Relaxed crystal structures

UB2 (P6/mmm), no spin, relaxed in r2SCAN:
{"group": "P6/mmm", "cell": {"a": 3.077, "c": 4.021}, "sites": [["B", "2c", "1/3", "2/3", 0], ["U", "1b", 0, 0, 0.5]]}

U2Hf (P6/mmm), no spin, relaxed in r2SCAN:
{"group": "P6/mmm", "cell": {"a": 4.916, "c": 2.915}, "sites": [["U", "2c", "1/3", "2/3", 0], ["Hf", "1b", 0, 0, 0.5]]}

Np2Ti (P6/mmm), relaxed in r2SCAN:
{"group": "P6/mmm", "cell": {"a": 4.711, "c": 2.958}, "sites": [["Np", "2c", "1/3", "2/3", 0], ["Ti", "1b", 0, 0, 0.5]]}

Pa2V (P6/mmm), relaxed in r2SCAN:
{"group": "P6/mmm", "cell": {"a": 4.92, "c": 2.859}, "sites": [["Pa", "2c", "1/3", "2/3", 0], ["V", "1b", 0, 0, 0.5]]}

U2Sc (P6/mmm), relaxed in r2SCAN:
{"group": "P6/mmm", "cell": {"a": 4.907, "c": 3.006}, "sites": [["U", "2c", "1/3", "2/3", 0], ["Sc", "1b", 0, 0, 0.5]]}

PaB2 (P6/mmm), no spin, relaxed in r2SCAN:
{"group": "P6/mmm", "cell": {"a": 3.181, "c": 4.098}, "sites": [["B", "2c", "1/3", "2/3", 0], ["Pa", "1b", 0, 0, 0.5]]}
